Relaxed structures: P-3m1 SiTe2(10-10) on Im-3m Mo(111)

2 cells of SiTe2(10-10) on 3 of Mo(111), with [1-21-3] along [1-21]; the film is strained by +1.9% and −1.5% in the plane and −0.9% along its normal. The learned potential PET-MAD placed the film on the substrate, for up to three pairs of terminations. DFT then relaxed up to 6 Å on each side of the interface, with the rest of the substrate held and the rest of the film rigid, and the same atoms of each slab alone.

The interface (39 Mo, 8 Si and 16 Te atoms), relaxed in r2SCAN+rVV10:
63
Lattice="0 7.713 0 -6.6797 -3.8565 0 0 0 38.4" pbc="T T F"
Mo -4.448 -0.006 7.013
Mo -6.674 3.851 7.013
Mo -2.221 3.851 7.013
Mo -6.676 1.283 7.732
Mo -2.222 1.283 7.732
Mo -4.449 5.139 7.732
Mo -6.676 -1.289 8.457
Mo -4.45 2.567 8.457
Mo -2.223 6.424 8.457
Mo -4.45 -0.003 9.451
Mo -6.677 3.853 9.451
Mo -2.224 3.853 9.451
Mo -6.678 1.284 10.348
Mo -2.224 1.284 10.348
Mo -4.451 5.141 10.348
Mo -6.678 -1.287 11.239
Mo -4.452 2.57 11.239
Mo -2.225 6.426 11.239
Mo -4.453 0 12.194
Mo 0 0 12.194
Mo -2.227 3.857 12.194
Mo -6.679 1.289 13.096
Mo -2.222 1.288 13.094
Mo -4.45 5.139 13.092
Mo -4.45 2.561 14.022
Mo -0.004 2.583 14.02
Mo -2.208 6.43 14.018
Mo -4.447 0.003 14.896
Mo -0.001 0.002 14.901
Mo -2.218 3.86 14.91
Mo -4.442 -2.555 15.691
Mo -6.66 1.262 15.779
Mo -2.239 1.296 15.758
Mo -4.444 2.587 16.738
Mo -2.239 6.411 16.745
Mo -6.67 -1.272 16.765
Mo -6.655 3.868 17.409
Mo -4.382 -0.068 17.624
Mo -2.263 3.914 17.573
Si -4.609 -2.588 18.19
Te -6.595 1.315 18.617
Te -2.117 1.353 18.575
Si -3.783 -0.849 19.997
Te -3.462 4.226 20.324
Te -1.437 6.822 21.303
Te -0.334 1.809 21.573
Te -4.903 0.297 22.056
Si -2.835 -0.565 23.542
Si -6.038 -2.577 23.808
Te -3.591 4.83 24.527
Te -0.251 6.758 24.527
Te -3.52 0.92 25.619
Te -0.18 2.848 25.619
Si -4.356 -1.361 26.694
Si -1.016 0.568 26.694
Te -5.28 3.732 27.694
Te -1.94 5.66 27.694
Te -4.783 0.135 28.961
Te -1.443 2.064 28.961
Si -6.38 -3.356 29.901
Si -3.041 -1.428 29.901
Te -4.371 4.724 31.409
Te -1.031 6.652 31.409

The strained slab of P-3m1 SiTe2(10-10) alone (8 Si and 16 Te atoms), relaxed in r2SCAN+rVV10:
24
Lattice="0 7.713 0 -6.6797 -3.8565 0 0 0 25.92" pbc="T T F"
Te -6.012 -0.927 6.676
Te -2.673 1.003 6.673
Si -3.981 -0.589 8.154
Si -0.643 1.337 8.154
Te -5.608 3.64 9.087
Te -2.265 5.57 9.087
Te -5.05 0.044 10.367
Te -1.709 1.972 10.368
Si -5.903 -2.493 11.336
Si -2.564 -0.565 11.336
Te -3.463 4.826 12.416
Te -0.123 6.754 12.416
Te -3.391 0.916 13.507
Te -0.051 2.844 13.507
Si -4.228 -1.364 14.583
Si -0.888 0.564 14.583
Te -5.152 3.728 15.582
Te -1.812 5.657 15.582
Te -4.654 0.132 16.85
Te -1.315 2.06 16.85
Si -6.252 -3.36 17.789
Si -2.912 -1.431 17.789
Te -4.243 4.72 19.297
Te -0.903 6.649 19.297
